Relaxed structures: Si0.8125Ge0.1875/Si0.6875Ge0.3125 on Si(110)

Each layer is strained to the substrate's lattice, and an alloy is one quasirandom cell.

A superlattice of the two layers (Ge32Si96), relaxed in r2SCAN:
128
Lattice="7.682 0 0 0 10.864 0 0 0 31.131" pbc="T T T"
Si 1.907 9.512 0.941
Si 7.681 0.005 0.99
Si 1.908 4.099 0.996
Si 5.773 4.093 0.999
Si 3.844 5.414 1.012
Si 7.679 5.455 0.963
Si 5.775 9.496 0.962
Si 3.841 10.821 0.968
Ge 3.841 1.371 2.901
Si 7.681 1.375 2.908
Si 1.894 2.75 2.911
Si 5.787 2.75 2.922
Si 3.868 6.763 2.918
Si 7.654 6.764 2.909
Ge 1.921 8.123 2.879
Si 5.761 8.128 2.873
Si 7.673 0.024 4.823
Si 1.921 4.107 4.828
Ge 5.76 9.488 4.838
Si 3.85 0.03 4.872
Si 5.759 4.079 4.866
Si 3.848 5.447 4.859
Si 7.673 5.441 4.856
Ge 1.922 9.518 4.87
Ge 7.651 1.349 6.795
Si 3.868 1.352 6.799
Ge 1.944 2.748 6.791
Si 5.737 2.745 6.8
Si 3.84 6.783 6.803
Si 7.681 6.781 6.795
Si 1.916 8.132 6.813
Si 5.764 8.131 6.81
Si 5.761 4.077 8.729
Si 3.847 5.433 8.732
Si 7.673 5.434 8.722
Si 1.92 9.515 8.707
Si 5.761 9.489 8.73
Si 3.848 10.85 8.709
Si 1.918 4.103 8.75
Si 7.675 10.849 8.751
Ge 1.923 8.13 10.649
Si 5.757 8.13 10.643
Ge 3.84 1.369 10.665
Si 7.681 1.367 10.659
Si 1.895 2.748 10.66
Si 5.785 2.745 10.665
Si 3.868 6.765 10.655
Si 7.653 6.764 10.657
Si 3.849 0.025 12.635
Si 7.674 0.026 12.582
Si 1.919 4.106 12.575
Si 5.76 4.078 12.607
Si 3.848 5.442 12.589
Si 7.673 5.444 12.605
Ge 1.921 9.517 12.646
Ge 5.76 9.49 12.606
Ge 7.652 1.353 14.55
Ge 1.949 2.743 14.536
Si 5.734 2.743 14.543
Si 3.843 6.776 14.533
Si 7.679 6.796 14.534
Si 3.869 1.343 14.564
Si 1.922 8.13 14.589
Si 5.76 8.132 14.576
Si 1.947 4.091 16.491
Si 5.734 4.051 16.485
Si 3.848 5.429 16.454
Ge 7.675 5.437 16.499
Si 1.92 9.504 16.499
Si 5.763 9.489 16.501
Si 7.677 10.837 16.494
Si 3.848 10.853 16.492
Si 3.861 1.314 18.437
Si 7.662 1.333 18.4
Ge 1.922 2.706 18.429
Si 5.759 2.681 18.393
Ge 3.838 6.815 18.39
Si 1.899 8.182 18.437
Si 5.785 8.172 18.446
Si 0.004 6.817 18.453
Ge 5.803 4.056 20.346
Ge 7.679 0.003 20.388
Si 1.884 4.078 20.382
Ge 3.821 5.426 20.373
Si 0.023 5.481 20.381
Si 1.936 9.482 20.389
Si 5.747 9.477 20.394
Si 3.845 10.827 20.36
Ge 3.837 1.295 22.338
Ge 1.896 2.734 22.347
Si 0.001 6.811 22.324
Si 1.901 8.178 22.349
Si 5.784 8.174 22.348
Si 0.005 1.322 22.375
Ge 5.786 2.711 22.366
Ge 3.843 6.803 22.37
Si 1.937 4.085 24.302
Si 5.746 4.066 24.321
Si 3.845 5.411 24.3
Ge 7.68 5.458 24.305
Si 1.907 9.501 24.297
Si 5.777 9.496 24.298
Si 3.842 10.824 24.317
Si 0.001 10.857 24.299
Si 3.861 1.316 26.239
Si 7.663 1.34 26.216
Ge 1.922 2.709 26.247
Si 5.761 2.687 26.217
Ge 3.838 6.812 26.221
Si 1.896 8.177 26.233
Si 5.788 8.171 26.243
Si 0.005 6.817 26.271
Ge 7.678 0.002 28.196
Si 1.885 4.08 28.201
Ge 5.802 4.057 28.172
Ge 3.821 5.431 28.211
Si 0.022 5.478 28.197
Si 1.936 9.484 28.179
Si 5.747 9.475 28.192
Si 3.846 10.831 28.163
Ge 3.837 1.305 30.138
Si 1.894 8.18 30.139
Si 5.789 8.172 30.148
Si 0.004 1.319 30.186
Ge 1.891 2.738 30.168
Ge 5.79 2.713 30.189
Si 0.003 6.797 30.151
Ge 3.839 6.81 30.207
